Relaxed structures from a DFT study of the Σ27 (552)[1-10] symmetric tilt grain boundary in CsCl-type NiAl

They can include metastable forms and reference structures, such as a clean host or a free molecule. Learned potentials proposed many of the starting structures, and made any amorphous part.

The cleaved cell (122 Al and 122 Ni atoms), relaxed in r2SCAN:
244
Lattice="8.0999 0 0 4.05 14.8805 0 0 0 37.4031" pbc="T T F"
Al 7.056 0.261 6.874
Al 3.301 0.552 6.943
Ni 7.242 7.914 7.021
Al 5.213 9.152 7.18
Al 9.263 9.162 7.163
Ni 5.302 1.769 7.314
Al 7.297 3.059 7.487
Ni 3.167 2.981 7.658
Ni 3.184 10.526 7.67
Ni 7.237 10.507 7.666
Al 5.222 11.876 7.822
Al 9.248 11.902 7.806
Ni 5.224 4.315 8.024
Ni 9.25 4.449 8.043
Al 3.211 5.703 8.174
Al 7.214 5.781 8.158
Ni 7.216 13.246 8.347
Ni 11.297 13.219 8.32
Al 5.206 14.588 8.613
Ni 5.22 7.104 8.683
Ni 9.246 7.125 8.67
Al 9.249 14.589 8.712
Al 3.187 8.49 8.939
Ni 7.238 1.076 9.149
Ni 3.187 1.055 9.238
Al 7.23 8.568 9.169
Al 1.205 2.454 9.311
Al 5.186 2.471 9.535
Ni 5.184 9.927 9.532
Ni 9.286 9.931 9.503
Ni 7.259 3.838 9.845
Ni 3.166 3.845 9.904
Al 3.189 11.307 9.883
Al 7.229 11.302 9.885
Al 5.221 5.212 10.244
Ni 9.261 12.658 10.223
Al 9.253 5.237 10.254
Ni 5.201 12.675 10.253
Ni 3.187 6.609 10.549
Ni 7.23 6.59 10.638
Al 11.284 14.044 10.642
Al 7.231 14.029 10.678
Ni 1.152 0.571 10.975
Al 5.207 7.975 11.013
Al 9.268 7.985 10.995
Ni 5.209 0.544 11.072
Al 7.236 1.927 11.42
Ni 3.195 9.358 11.369
Al 3.185 1.928 11.492
Ni 7.235 9.382 11.466
Ni 1.146 3.294 11.764
Ni 5.221 3.316 11.849
Al 9.27 10.738 11.808
Al 5.209 10.74 11.852
Al 3.185 4.68 12.192
Al 7.246 4.68 12.196
Ni 7.229 12.113 12.226
Ni 11.303 12.136 12.194
Ni 5.226 6.061 12.572
Ni 9.264 6.084 12.559
Al 5.221 13.499 12.599
Al 9.264 13.48 12.583
Al 3.193 7.432 12.958
Al 7.239 7.432 12.995
Ni 7.26 14.844 13.031
Ni 11.291 14.863 12.967
Al 1.177 1.348 13.344
Al 5.219 1.366 13.401
Ni 5.214 8.78 13.389
Ni 9.262 8.804 13.35
Ni 7.256 2.738 13.734
Al 3.198 10.177 13.738
Ni 3.192 2.741 13.817
Al 7.226 10.178 13.79
Al 1.181 4.15 14.138
Ni 9.274 11.542 14.105
Al 5.22 4.157 14.172
Ni 5.211 11.561 14.226
Ni 3.206 5.494 14.507
Ni 7.256 5.496 14.533
Al 11.295 12.917 14.527
Al 7.228 12.905 14.586
Al 5.22 6.857 14.937
Al 9.272 6.86 14.897
Ni 9.249 14.255 14.924
Ni 5.228 14.28 14.961
Al 7.259 0.817 15.289
Ni 3.179 8.28 15.33
Al 3.207 0.838 15.363
Ni 7.22 8.267 15.387
Ni 1.159 2.2 15.613
Ni 5.27 2.274 15.693
Al 5.191 9.602 15.733
Al 9.256 9.655 15.665
Al 7.278 3.548 16.016
Al 3.178 3.554 16.115
Ni 3.203 10.991 16.096
Ni 7.181 10.96 16.144
Al 9.219 12.327 16.465
Ni 5.191 4.936 16.644
Ni 9.27 5 16.645
Al 5.2 12.42 16.699
Al 3.221 6.35 16.782
Al 7.267 6.309 16.827
Ni 11.227 13.772 16.784
Ni 7.319 13.783 16.897
Al 5.253 0.351 17.101
Ni 9.223 7.769 17.107
Al 1.269 0.342 17.225
Ni 5.284 7.687 17.239
Ni 7.265 1.598 17.671
Al 1.203 2.925 17.99
Al 3.141 8.808 18.003
Al 7.209 8.901 18.022
Ni 9.214 10.211 18
Ni 5.131 10.265 18.039
Al 5.062 2.83 18.103
Ni 7.129 4.25 18.189
Ni 3.108 4.44 18.335
Al 10.984 11.783 18.32
Al 7.278 11.757 18.387
Ni 3.297 1.105 18.484
Al 1.772 6.426 18.95
Al 11.825 14.177 19
Ni 4.203 6.54 19.063
Ni 6.129 13.827 19.078
Al 8.627 13.952 19.197
Al 6.735 6.203 19.389
Ni 0.87 1.24 19.765
Ni 8.962 4.431 19.831
Al 5.034 11.811 19.836
Ni 5.093 4.389 19.859
Ni 9.117 11.747 19.936
Al 2.89 2.928 20.144
Al 7.074 2.873 20.096
Al 5.033 8.757 20.05
Ni 3.138 10.246 20.066
Ni 6.923 10.23 20.177
Al 9.06 9.148 20.317
Ni 4.942 1.661 20.523
Al 2.893 0.334 20.914
Ni 2.893 7.739 20.866
Al 6.925 0.397 21.093
Ni 7.023 7.819 21.065
Ni 2.909 5.088 21.308
Ni 4.886 13.823 21.259
Al 4.957 6.371 21.363
Al 8.945 6.397 21.364
Al 7.066 12.429 21.459
Al 10.973 12.368 21.507
Ni 9.043 13.865 21.475
Ni 6.988 4.984 21.614
Al 4.906 3.626 22.078
Al 9.028 3.599 22.051
Ni 4.963 11.004 22.052
Ni 8.978 11.027 22.196
Al 2.923 9.668 22.408
Ni 2.944 2.243 22.522
Ni 6.915 2.329 22.506
Al 6.986 9.7 22.526
Al 0.893 0.884 22.771
Ni 4.949 8.336 22.771
Ni 9.023 8.325 22.818
Al 4.937 0.875 22.902
Al 2.925 6.905 23.182
Ni 6.957 14.317 23.191
Ni 11.055 14.273 23.237
Al 6.966 6.931 23.283
Ni 8.98 5.553 23.647
Al 4.955 12.947 23.552
Ni 4.951 5.546 23.657
Al 8.996 12.969 23.676
Al 2.914 4.207 23.964
Al 6.974 4.201 24.03
Ni 6.955 11.618 24.014
Ni 11.032 11.575 23.989
Ni 0.913 2.774 24.349
Ni 4.936 2.799 24.419
Al 4.945 10.216 24.407
Al 8.995 10.226 24.455
Al 2.914 1.389 24.802
Al 6.976 1.404 24.787
Ni 2.921 8.847 24.75
Ni 6.965 8.859 24.859
Ni 0.887 0.023 25.109
Ni 4.949 0.054 25.226
Al 4.938 7.498 25.168
Al 9 7.497 25.182
Ni 2.918 6.131 25.545
Ni 6.97 6.145 25.613
Al 11.023 13.536 25.562
Al 6.969 13.554 25.557
Al 8.997 4.719 25.935
Ni 4.952 12.171 25.913
Al 4.943 4.741 25.956
Ni 8.991 12.185 25.991
Ni 2.932 3.331 26.334
Ni 6.96 3.333 26.355
Al 6.969 10.791 26.39
Al 11.02 10.775 26.366
Al 0.894 1.954 26.714
Al 4.946 1.964 26.765
Ni 4.944 9.405 26.776
Ni 8.989 9.409 26.796
Al 2.919 8.045 27.136
Ni 2.922 0.596 27.17
Ni 6.965 0.6 27.167
Al 6.969 8.052 27.185
Ni 4.95 6.669 27.529
Ni 8.993 6.662 27.526
Al 4.943 14.099 27.469
Al 8.997 14.101 27.52
Al 2.917 5.266 27.853
Al 6.974 5.262 27.887
Ni 11.024 12.746 27.867
Ni 6.968 12.758 27.881
Ni 4.94 3.892 28.237
Ni 8.999 3.877 28.212
Al 4.945 11.364 28.231
Al 8.997 11.363 28.262
Ni 2.922 9.912 28.746
Al 2.919 2.483 28.771
Al 6.971 2.483 28.78
Ni 6.971 9.921 28.778
Ni 0.896 1.1 29.021
Ni 4.945 1.101 29.068
Al 4.943 8.57 29.212
Al 8.998 8.57 29.22
Ni 2.92 7.119 29.351
Ni 6.972 7.118 29.386
Al 6.965 14.68 29.586
Al 11.026 14.674 29.579
Ni 4.947 13.288 29.711
Ni 8.995 13.29 29.75
Al 8.999 5.835 29.95
Al 4.943 5.844 29.954
Ni 2.923 4.493 30.074
Ni 6.967 4.488 30.101
Al 6.967 11.963 30.277
Al 11.024 11.962 30.267
Ni 4.945 10.693 30.377
Ni 8.998 10.694 30.4
Al 0.898 3.127 30.513
Al 4.943 3.122 30.529
